Relaxed structures from a DFT study of these cases:
- Mg on In's site with added H near the interface of amorphous HfO2 on amorphous In3GaZn2O8
- Mg on In's site near the interface of amorphous HfO2 on amorphous In3GaZn2O8

They can include metastable forms and reference structures, such as a clean host or a free molecule. Learned potentials proposed many of the starting structures, and made any amorphous part.

A periodic cell (Ga10HHf40In29MgO160Zn20), relaxed in r2SCAN:
261
Lattice="11 0 0 0 11 0 0 0 26.6804" pbc="T T T"
O 4.344 5.746 0.325
In 1.718 9.254 0.262
O 5.052 0.018 0.518
Ga 0.838 4.082 0.743
O 3.47 8.268 0.724
O 10.505 5.393 0.912
In 9.628 1.835 0.952
Zn 5.044 1.883 1.087
O 0.397 7.789 1.125
O 7.004 5.304 1.421
Zn 6.899 7.394 1.42
O 7.412 9.655 1.471
O 8.847 7.342 1.586
In 9.607 9.389 1.789
O 0.577 2.613 1.917
O 0.694 10.217 1.905
In 1.876 0.956 1.989
O 1.938 5.056 1.977
In 4.853 9.513 1.96
In 3.652 6.512 2.105
Zn 7.207 0.43 2.24
In 8.877 5.26 2.34
O 3.561 2.162 2.435
Zn 5.914 4.126 2.44
Ga 0.724 6.454 2.402
O 9.223 0.407 2.474
O 6.425 2.285 2.492
O 9.138 3.198 2.783
O 5.38 7.614 2.757
O 3.118 10.412 2.948
Zn 3.018 3.808 3.301
O 2.105 7.34 3.293
O 4.595 5.025 3.46
O 5.779 10.726 3.527
O 10.497 5.925 3.664
In 1.524 9.246 3.708
Zn 4.228 0.855 3.853
O 10.252 9.091 3.89
Zn 7.721 2.43 3.967
In 10.985 3.393 3.998
O 7.877 5.623 4.24
O 0.682 1.287 4.272
In 9.934 0.135 4.506
In 5.756 6.577 4.663
In 9.219 7.378 4.66
O 1.843 3.979 4.789
O 7.996 0.696 4.947
O 7.263 8.096 4.889
In 6.628 9.956 5.309
O 3.491 1.358 5.508
O 7.039 3.094 5.687
O 9.796 3.7 5.664
O 3.825 6.93 5.66
O 1.831 9.294 5.771
Ga 8.077 4.649 5.854
In 1.53 1.14 6.241
In 2.576 5.302 6.221
O 4.736 9.74 6.315
O 6.288 5.489 6.363
O 10.633 0.043 6.513
O 9.881 7.923 6.547
Ga 3.358 8.491 6.517
Ga 4.25 0.431 6.934
Zn 5.461 3.601 6.874
In 7.617 1.432 6.967
Zn 0.285 9.174 6.973
O 7.441 10.36 7.204
O 5.556 1.605 7.44
O 3.789 4.256 7.496
O 8.755 5.316 7.481
O 1.016 5.552 7.528
In 10.57 3.992 7.692
O 2.715 0.273 7.91
O 0.838 2.253 7.923
Ga 9.142 7.057 7.949
O 9.056 2.345 8.094
Zn 6.468 6.018 8.176
O 2.978 8.048 8.277
In 10.312 0.585 8.565
O 7.531 7.561 8.785
O 0.5 9.759 8.836
O 6.258 4.171 8.916
Zn 1.509 6.718 9.059
H 4.485 7.244 9.07
In 7.013 9.708 9.101
Zn 2.128 1.877 9.344
O 10.393 7.016 9.287
Zn 5.398 1.307 9.462
In 4.198 4.479 9.555
O 5.082 6.689 9.636
In 2.642 9.719 9.577
O 4.957 10.374 9.584
O 7.273 1.216 9.711
O 9.051 10.041 9.724
In 7.987 3.372 9.763
O 10.021 4.25 9.803
O 3.96 2.441 9.87
O 2.704 5.731 10.326
Ga 10.508 8.809 10.254
O 10.428 1.208 10.52
O 2.316 0.428 10.746
O 1.273 8.042 10.669
Ga 9.795 5.925 10.782
In 7.043 7.15 11.03
O 7.972 5.305 11.144
O 1.655 2.971 11.184
O 6.66 9.153 11.178
In 8.526 0.572 11.256
Mg 3.777 7.119 11.353
O 9.178 7.687 11.353
In 10.608 3.046 11.582
O 3.544 9.039 11.572
Ga 5.085 10.084 11.568
O 8.49 2.715 11.762
Zn 0.768 0.402 11.86
In 3.551 1.918 11.927
O 4.071 4.061 12.078
In 2.042 4.804 12.113
O 10.829 9.713 12.094
O 5.406 0.862 12.219
O 10.864 5.247 12.175
O 5.431 6.729 12.463
In 1.424 8.373 12.739
Zn 8.066 4.244 12.891
In 9.19 8.815 13.135
O 8.097 10.717 13.06
O 10.811 1.533 13.152
Ga 5.016 5.09 13.236
O 2.636 6.608 13.195
O 2.599 0.997 13.571
O 5.206 9.835 13.672
O 6.419 4.081 13.788
O 10.774 7.52 13.861
O 1.236 3.945 13.958
O 7.741 7.707 14.044
Zn 5.875 8.02 13.951
Hf 6.356 0.411 14.207
Zn 3.385 10.375 14.337
O 9.2 4.631 14.407
Hf 10.991 5.611 14.379
Zn 9.764 0.734 14.667
Hf 1.177 2.044 14.689
O 2.251 8.78 14.682
O 4.34 5.299 14.972
O 5.207 1.932 15.082
Hf 3.15 6.99 15.327
O 8.069 0.447 15.405
O 0.471 10.957 15.378
Zn 8.29 6.716 15.55
O 10.423 2.442 15.659
O 4.919 7.962 15.653
Hf 5.825 3.9 15.758
O 1.505 5.919 15.842
O 2.461 2.393 16.223
O 5.842 10.761 16.167
O 10.012 5.975 16.256
O 3.11 10.738 16.288
O 7.489 2.817 16.38
Hf 9.255 3.886 16.424
O 6.959 5.456 16.371
Hf 1.363 9.747 16.654
Hf 4.344 1.216 16.839
O 7.65 7.951 17.034
Hf 5.818 8.939 17.188
Hf 7.795 0.933 17.323
O 4.665 3.415 17.336
O 2.52 7.84 17.294
O 10.81 8.304 17.369
O 0.142 4.122 17.59
Hf 0.66 6.436 17.66
O 9.485 10.694 17.659
Hf 2.023 3.327 17.91
O 8.63 4.66 18.215
O 5.946 1.281 18.309
O 9.246 2.087 18.253
Hf 7.078 6.03 18.339
Hf 9.046 8.817 18.325
O 5.31 7.391 18.417
O 4.496 9.904 18.52
O 7.228 10.031 18.513
O 1.294 10.678 18.467
O 3.366 1.89 18.671
O 2.194 5.191 18.72
O 0.897 2.144 19.121
Hf 10.49 0.57 19.227
O 5.982 4.824 19.341
Hf 3.594 8.15 19.338
Hf 5.242 3.006 19.434
Hf 10.055 3.685 19.429
O 10.682 5.879 19.502
O 8.346 7.198 19.483
O 1.479 7.722 19.73
O 10.014 9.489 19.994
Hf 5.91 10.704 20.031
Hf 2.508 0.672 20.078
O 6.83 2.446 20.5
Hf 1.529 5.785 20.639
O 4.524 1.042 20.721
O 9.831 1.947 20.709
O 8.723 4.506 20.735
O 3.623 6.595 20.653
O 2.726 9.703 20.721
O 5.102 9.05 20.915
O 0.645 0.185 21.002
O 0.495 3.997 21.036
O 4.284 3.695 21.13
Hf 9.297 6.355 21.133
Hf 0.707 9.077 21.185
O 7.349 10.674 21.377
O 2.304 1.925 21.708
O 0.102 6.985 21.883
Hf 7.492 3.485 21.991
Hf 0.324 2.147 22.076
O 8.031 7.62 22.088
Hf 4.398 5.497 22.203
O 6.412 5.205 22.378
O 2.262 5.641 22.535
Hf 4.152 2.15 22.643
Hf 3.913 9.135 22.577
Hf 8.21 9.534 22.658
O 1.966 8.566 22.816
O 10.224 9.406 22.793
O 4.197 0.033 23.11
O 8.859 5.373 23.085
O 6.191 2.36 23.253
O 8.897 2.614 23.278
O 4.804 7.368 23.273
O 4.037 4.056 23.617
O 0.608 0.673 23.724
O 0.438 3.252 23.812
Hf 7.259 6.591 23.796
Hf 1.351 6.871 23.821
O 7.272 8.654 24.259
O 8.614 10.922 24.254
Hf 9.728 4.205 24.537
O 3.213 1.837 24.553
Hf 7.524 1.708 24.679
Hf 10.509 10.251 24.687
O 6.132 0.191 24.927
O 10.931 5.91 24.904
O 3.742 9.201 24.856
O 5.757 5.791 24.995
O 2.802 6.305 25.051
O 0.585 8.505 25.238
Hf 4.124 0.12 25.257
Hf 1.176 1.895 25.268
O 8.051 3.51 25.496
O 8.399 6.274 25.494
Hf 3.864 4.317 25.589
Hf 4.486 7.383 25.585
Hf 7.284 9.888 26.07
O 10.842 0.569 26.2
O 10.604 3.126 26.199
O 9.289 9.149 26.216
O 2.175 3.509 26.283
Zn 6.764 4.69 26.298
O 5.293 3.149 26.354
Hf 10.028 7.111 26.351
O 2.381 0.315 26.51
O 7.929 0.963 26.646
O 6.04 8.292 26.552

A periodic cell (Ga10HHf40In29MgO160Zn20), relaxed in r2SCAN:
261
Lattice="11 0 0 0 11 0 0 0 26.6804" pbc="T T T"
O 4.348 5.732 0.32
In 1.725 9.244 0.257
O 5.067 10.995 0.506
Ga 0.837 4.072 0.738
O 3.474 8.252 0.72
In 9.621 1.822 0.946
O 10.506 5.382 0.899
Zn 5.064 1.861 1.082
O 0.402 7.777 1.118
O 7.002 5.283 1.418
Zn 6.901 7.372 1.417
O 7.412 9.645 1.474
O 8.849 7.328 1.576
In 9.611 9.38 1.781
O 0.582 2.602 1.908
O 0.699 10.207 1.893
In 1.882 0.947 1.982
O 1.942 5.043 1.969
In 4.864 9.495 1.955
In 3.658 6.494 2.103
Zn 7.214 0.394 2.293
In 8.882 5.244 2.324
O 3.571 2.148 2.425
Ga 0.732 6.443 2.394
O 9.229 0.396 2.472
O 6.43 2.256 2.496
Zn 5.929 4.101 2.456
O 9.142 3.181 2.76
O 5.385 7.595 2.755
O 3.126 10.398 2.924
Zn 3.025 3.79 3.298
O 2.111 7.327 3.287
O 4.599 5.006 3.455
O 5.78 10.689 3.548
O 10.506 5.898 3.649
In 1.532 9.238 3.695
Zn 4.236 0.835 3.841
O 10.259 9.074 3.867
Zn 7.751 2.4 3.956
In 10.991 3.374 3.98
O 7.885 5.603 4.219
O 0.687 1.27 4.259
In 9.947 0.108 4.508
In 9.237 7.358 4.643
In 5.76 6.561 4.66
O 1.843 3.964 4.78
O 8.004 0.657 4.94
O 7.281 8.071 4.882
In 6.639 9.92 5.338
O 3.485 1.338 5.49
O 9.802 3.662 5.645
O 7.058 3.058 5.661
O 3.821 6.909 5.659
O 1.855 9.315 5.747
Ga 8.085 4.622 5.826
In 1.526 1.144 6.233
In 2.562 5.292 6.212
O 6.284 5.444 6.333
O 4.739 9.711 6.323
O 10.645 0.03 6.512
O 9.981 7.885 6.5
Ga 3.355 8.47 6.514
Zn 5.479 3.565 6.828
Ga 4.241 0.406 6.909
In 7.614 1.404 6.958
Zn 0.332 9.172 6.974
O 7.443 10.347 7.231
O 5.551 1.568 7.418
O 3.785 4.193 7.437
O 8.781 5.315 7.429
O 1.029 5.514 7.561
In 10.558 3.978 7.683
O 2.716 0.282 7.907
O 0.836 2.249 7.921
Ga 9.15 7.075 7.885
O 9.068 2.307 8.073
Zn 6.552 5.981 8.143
O 2.873 8.073 8.248
In 10.305 0.569 8.567
O 7.52 7.59 8.56
O 6.313 4.051 8.802
O 0.482 9.768 8.848
Zn 1.506 6.732 9.049
In 7.005 9.572 9.101
Zn 2.129 1.875 9.339
O 10.332 7.023 9.289
Zn 5.405 1.262 9.428
In 4.204 4.422 9.463
In 2.625 9.729 9.551
O 4.947 10.345 9.597
O 7.273 1.204 9.728
In 7.991 3.294 9.742
O 9.959 4.246 9.802
O 9.032 10.006 9.767
O 3.982 2.42 9.877
O 5.462 6.249 9.937
H 6.136 5.675 10.344
O 2.811 5.779 10.282
Ga 10.506 8.802 10.271
O 10.42 1.208 10.525
O 1.241 8.002 10.652
O 2.338 0.428 10.752
Ga 9.765 5.929 10.765
Mg 4.048 7.162 11.041
O 1.645 2.997 11.126
O 7.941 5.36 11.227
O 6.56 9.055 11.153
In 8.524 0.548 11.257
O 9.28 7.717 11.47
In 10.603 3.056 11.588
O 3.528 8.975 11.551
Ga 5.053 10.077 11.571
In 7.226 7.231 11.73
O 8.479 2.703 11.771
Zn 0.788 0.428 11.867
In 3.555 1.928 11.928
In 2.041 4.844 12.031
O 4.028 4.041 12.135
O 10.87 5.263 12.145
O 10.925 9.725 12.115
O 5.402 0.846 12.228
O 5.282 6.776 12.631
In 1.511 8.344 12.704
Zn 8.083 4.2 12.926
O 8.079 10.659 13.049
O 10.8 1.542 13.158
Ga 4.935 5.081 13.297
In 9.336 8.916 13.258
O 2.318 6.476 13.405
O 2.594 1.002 13.564
O 5.175 9.839 13.683
O 6.409 4.137 13.794
O 1.232 3.918 13.916
O 7.704 7.684 13.898
O 10.791 7.588 13.96
Zn 5.794 8.051 14.098
Hf 6.345 0.412 14.206
O 9.246 4.682 14.39
Hf 0.09 5.652 14.366
Zn 3.364 10.391 14.362
Zn 9.776 0.775 14.708
Hf 1.188 2.069 14.676
O 2.286 8.774 14.689
O 4.317 5.292 15.043
O 5.221 1.943 15.078
O 8.064 0.466 15.388
Hf 3.103 6.962 15.389
O 0.453 10.934 15.372
Zn 8.303 6.712 15.489
O 10.437 2.455 15.674
O 4.873 7.958 15.747
Hf 5.844 3.907 15.769
O 1.519 5.831 15.939
O 2.467 2.412 16.218
O 10.034 6.001 16.244
O 5.835 10.761 16.161
O 6.975 5.483 16.348
O 3.095 10.76 16.303
O 7.516 2.837 16.367
Hf 9.282 3.928 16.406
Hf 1.355 9.748 16.655
Hf 4.34 1.235 16.839
O 7.662 7.985 16.967
Hf 5.818 8.962 17.225
Hf 7.794 0.953 17.319
O 4.686 3.41 17.337
O 2.491 7.832 17.314
O 10.805 8.316 17.374
O 0.117 4.122 17.61
O 9.475 10.704 17.646
Hf 0.64 6.446 17.695
Hf 1.999 3.335 17.908
O 8.628 4.668 18.2
O 5.945 1.286 18.304
O 9.226 2.081 18.276
Hf 7.079 6.035 18.327
Hf 9.039 8.825 18.312
O 5.328 7.408 18.449
O 4.486 9.917 18.535
O 7.226 10.036 18.527
O 1.284 10.679 18.466
O 3.356 1.904 18.668
O 2.185 5.177 18.75
O 0.885 2.141 19.12
Hf 10.477 0.567 19.232
O 5.989 4.824 19.325
Hf 5.235 3.011 19.433
Hf 10.036 3.681 19.436
Hf 3.592 8.155 19.361
O 10.67 5.877 19.515
O 8.343 7.206 19.462
O 1.47 7.715 19.739
O 10.007 9.493 19.985
Hf 5.908 10.719 20.046
Hf 2.498 0.674 20.071
O 6.821 2.439 20.498
O 4.513 1.048 20.718
O 9.82 1.943 20.717
O 8.697 4.513 20.723
Hf 1.519 5.777 20.654
O 3.619 6.602 20.666
O 2.717 9.703 20.722
O 5.097 9.06 20.921
O 0.639 0.184 21.001
O 0.474 3.995 21.043
O 4.283 3.702 21.129
Hf 9.286 6.356 21.133
Hf 0.697 9.076 21.187
O 7.342 10.683 21.392
O 2.296 1.928 21.701
O 0.091 6.981 21.889
Hf 7.486 3.479 21.99
Hf 0.316 2.143 22.08
O 8.018 7.618 22.079
Hf 4.396 5.497 22.212
O 6.409 5.201 22.378
O 2.258 5.634 22.542
Hf 4.144 2.151 22.64
Hf 3.905 9.133 22.584
Hf 8.203 9.53 22.662
O 1.959 8.563 22.814
O 10.218 9.4 22.789
O 4.188 0.032 23.106
O 8.858 5.37 23.077
O 6.184 2.357 23.247
O 8.893 2.612 23.274
O 4.803 7.367 23.276
O 4.033 4.052 23.617
O 0.604 0.667 23.721
O 0.434 3.246 23.813
Hf 7.258 6.586 23.797
Hf 1.348 6.869 23.827
O 8.615 10.919 24.249
O 7.274 8.646 24.263
O 3.209 1.835 24.548
Hf 9.722 4.202 24.538
Hf 7.521 1.701 24.674
Hf 10.506 10.245 24.687
O 6.13 0.183 24.913
O 10.93 5.903 24.901
O 3.742 9.197 24.855
O 5.757 5.784 24.991
O 2.8 6.301 25.053
O 0.582 8.499 25.235
Hf 4.124 0.118 25.253
Hf 1.173 1.887 25.266
O 8.045 3.503 25.491
O 8.402 6.26 25.488
Hf 3.862 4.304 25.59
Hf 4.487 7.375 25.585
Hf 7.276 9.889 26.076
O 10.843 0.558 26.198
O 10.598 3.115 26.195
O 9.285 9.144 26.214
O 5.29 3.129 26.344
O 2.171 3.501 26.277
Zn 6.753 4.675 26.297
Hf 10.027 7.105 26.349
O 2.386 0.308 26.504
O 7.929 0.954 26.631
O 6.042 8.28 26.555

A periodic cell (Ga10HHf40In29MgO160Zn20, charge +2), relaxed in r2SCAN:
261
Lattice="11 0 0 0 11 0 0 0 26.6804" pbc="T T T"
O 4.35 5.718 0.346
In 1.726 9.232 0.252
O 5.066 0.002 0.511
Ga 0.84 4.075 0.736
O 3.468 8.24 0.743
In 9.629 1.827 0.948
O 10.516 5.391 0.931
Zn 5.069 1.874 1.043
O 0.41 7.78 1.141
O 6.989 5.296 1.444
Zn 6.911 7.384 1.413
O 7.416 9.634 1.477
O 8.858 7.336 1.601
In 9.603 9.394 1.797
In 1.88 0.945 1.931
O 0.571 2.604 1.909
In 4.871 9.49 1.942
O 0.689 10.213 1.893
O 1.94 5.035 1.993
In 3.656 6.496 2.121
Zn 7.209 0.43 2.194
In 8.874 5.266 2.335
O 3.557 2.158 2.354
Ga 0.726 6.439 2.404
O 9.216 0.412 2.497
O 6.377 2.264 2.53
Zn 5.894 4.115 2.453
O 9.111 3.199 2.764
O 5.396 7.599 2.771
O 3.133 10.411 2.905
Zn 3.005 3.769 3.249
O 2.106 7.304 3.338
O 4.574 5.005 3.5
O 5.802 10.704 3.52
Zn 4.274 0.879 3.742
O 10.519 5.893 3.685
In 1.539 9.245 3.659
In 10.946 3.401 3.943
O 10.266 9.096 3.902
Zn 7.727 2.393 3.952
O 7.91 5.646 4.244
O 0.653 1.309 4.254
In 9.951 0.128 4.529
In 5.814 6.583 4.639
In 9.272 7.381 4.687
O 1.834 3.84 4.783
O 7.316 8.099 4.947
O 8.019 0.692 4.994
In 6.646 9.958 5.292
O 3.527 1.422 5.391
O 7.068 3.103 5.667
O 9.797 3.683 5.657
O 3.872 6.927 5.654
O 1.866 9.338 5.711
Ga 8.11 4.662 5.843
In 2.578 5.312 6.023
In 1.558 1.382 6.156
O 4.737 9.754 6.338
O 6.338 5.515 6.353
Ga 3.358 8.495 6.435
O 10.721 0.109 6.549
O 10.003 7.956 6.569
Ga 4.266 0.492 6.788
Zn 5.496 3.629 6.762
In 7.602 1.458 6.987
Zn 0.377 9.252 6.96
O 7.38 10.389 7.221
O 3.755 4.203 7.317
O 5.529 1.632 7.442
O 1.028 5.532 7.371
O 8.842 5.375 7.465
In 10.562 4.01 7.661
O 2.748 0.488 7.824
O 0.865 2.342 7.945
Ga 9.29 7.082 7.965
O 9.058 2.362 8.11
Zn 6.537 6.109 8.138
O 2.772 8.154 8.174
In 10.361 0.671 8.548
O 6.332 4.135 8.75
Zn 1.586 6.678 8.797
O 7.679 7.598 8.769
O 0.492 9.749 8.931
In 6.953 9.69 9.071
In 4.273 4.681 9.243
In 2.674 9.965 9.284
Zn 5.333 1.431 9.433
Zn 2.163 2.112 9.375
O 10.618 7.11 9.381
O 7.201 1.272 9.731
O 5.295 6.541 9.69
O 8.966 10.138 9.689
O 4.838 10.449 9.682
In 7.996 3.407 9.757
O 10.05 4.284 9.807
O 4.03 2.707 10.034
Ga 10.272 8.898 10.172
O 2.691 5.798 10.258
O 10.418 1.214 10.527
O 2.31 0.495 10.682
Ga 9.792 5.921 10.789
In 6.97 7.06 10.981
Mg 3.953 7.189 10.986
O 2.553 8.605 11.051
O 6.571 9.096 11.098
In 8.47 0.643 11.249
O 1.658 3.01 11.195
O 7.991 5.276 11.17
O 9.097 7.693 11.271
H 4.506 3.832 11.537
Ga 5.16 10.191 11.595
In 10.613 3.033 11.665
Zn 0.727 0.316 11.784
O 8.502 2.737 11.781
O 10.946 9.492 11.898
In 3.445 1.792 11.976
In 2.002 4.868 12.057
O 3.588 9.075 12.05
O 5.405 0.947 12.242
O 10.878 5.316 12.171
O 4.036 4.023 12.368
O 5.296 6.783 12.466
Zn 8.078 4.264 12.934
In 1.344 8.323 12.957
O 8.106 10.66 13.01
O 10.816 1.412 13.132
In 9.103 8.766 13.091
Ga 5.049 5.244 13.395
O 2.328 6.504 13.38
O 2.558 0.89 13.6
O 5.229 9.868 13.635
O 6.414 4.144 13.807
O 1.179 3.866 13.894
O 10.639 7.546 13.927
O 7.68 7.595 13.977
Zn 5.849 8.053 13.969
Hf 6.356 0.444 14.271
O 9.277 4.581 14.396
Hf 0.047 5.601 14.408
Zn 3.412 10.32 14.422
Zn 9.767 0.674 14.699
Hf 1.155 1.996 14.717
O 2.232 8.751 14.788
O 5.195 1.937 15.088
O 4.319 5.316 15.07
O 8.063 0.403 15.405
O 0.458 10.901 15.382
Hf 3.116 6.976 15.474
Zn 8.296 6.725 15.554
O 10.409 2.387 15.663
O 4.89 7.997 15.651
Hf 5.841 3.875 15.805
O 1.498 5.83 15.924
O 5.803 10.747 16.147
O 2.446 2.388 16.22
O 10.009 5.959 16.254
O 3.081 10.731 16.328
O 7.498 2.784 16.358
Hf 9.263 3.874 16.433
O 6.979 5.438 16.371
Hf 1.327 9.732 16.717
Hf 4.323 1.208 16.867
O 7.649 7.95 17.021
Hf 5.812 8.928 17.212
O 4.663 3.396 17.347
O 2.509 7.812 17.335
Hf 7.803 0.917 17.35
O 10.802 8.28 17.394
O 0.111 4.09 17.602
Hf 0.623 6.402 17.716
O 9.493 10.681 17.666
Hf 1.996 3.31 17.926
O 8.622 4.639 18.213
O 5.944 1.268 18.307
O 9.221 2.068 18.276
Hf 9.036 8.807 18.344
Hf 7.079 6.015 18.351
O 5.304 7.374 18.411
O 4.497 9.892 18.527
O 7.223 10.028 18.507
O 1.279 10.669 18.5
O 3.35 1.873 18.675
O 2.169 5.16 18.745
O 0.879 2.13 19.14
Hf 10.472 0.554 19.265
O 5.979 4.807 19.338
Hf 3.6 8.139 19.39
Hf 5.236 2.992 19.456
Hf 10.034 3.669 19.458
O 10.664 5.858 19.521
O 8.338 7.187 19.489
O 1.477 7.702 19.753
O 10.005 9.479 20.007
Hf 5.897 10.693 20.047
Hf 2.496 0.664 20.104
O 6.824 2.425 20.506
O 4.514 1.03 20.727
O 9.812 1.937 20.73
O 8.696 4.505 20.739
Hf 1.521 5.766 20.671
O 3.623 6.567 20.664
O 2.714 9.694 20.739
O 5.083 9.028 20.915
O 0.632 0.174 21.025
O 4.285 3.683 21.143
O 0.474 3.986 21.054
Hf 9.283 6.347 21.161
Hf 0.697 9.063 21.209
O 7.34 10.652 21.379
O 2.296 1.92 21.722
O 0.095 6.97 21.897
Hf 7.485 3.467 22.002
Hf 0.313 2.135 22.097
O 8.018 7.616 22.099
Hf 4.401 5.485 22.225
O 6.413 5.191 22.393
O 2.261 5.628 22.555
Hf 3.902 9.12 22.6
Hf 4.147 2.142 22.657
Hf 8.2 9.528 22.678
O 1.958 8.552 22.832
O 10.214 9.396 22.808
O 4.193 0.019 23.116
O 8.86 5.372 23.096
O 6.186 2.349 23.261
O 8.889 2.608 23.293
O 4.8 7.356 23.285
O 4.034 4.044 23.628
O 0.601 0.664 23.732
O 0.439 3.245 23.821
Hf 7.257 6.582 23.812
Hf 1.349 6.856 23.844
O 7.267 8.642 24.278
O 8.608 10.918 24.276
Hf 9.726 4.197 24.548
O 3.214 1.827 24.561
Hf 7.511 1.709 24.698
Hf 10.503 10.245 24.701
O 6.131 0.18 24.925
O 10.93 5.898 24.923
O 3.735 9.183 24.869
O 5.756 5.783 25.008
O 2.8 6.288 25.073
O 0.577 8.491 25.247
Hf 4.125 0.106 25.255
Hf 1.175 1.891 25.268
O 8.06 3.501 25.52
O 8.398 6.267 25.514
Hf 3.871 4.298 25.599
Hf 4.483 7.364 25.598
Hf 7.278 9.877 26.073
O 10.838 0.57 26.21
O 10.608 3.126 26.202
O 9.289 9.145 26.23
O 5.326 3.13 26.318
O 2.184 3.489 26.297
Zn 6.774 4.69 26.311
Hf 10.031 7.11 26.362
O 2.379 0.29 26.499
O 6.027 8.287 26.572
O 7.907 0.956 26.677
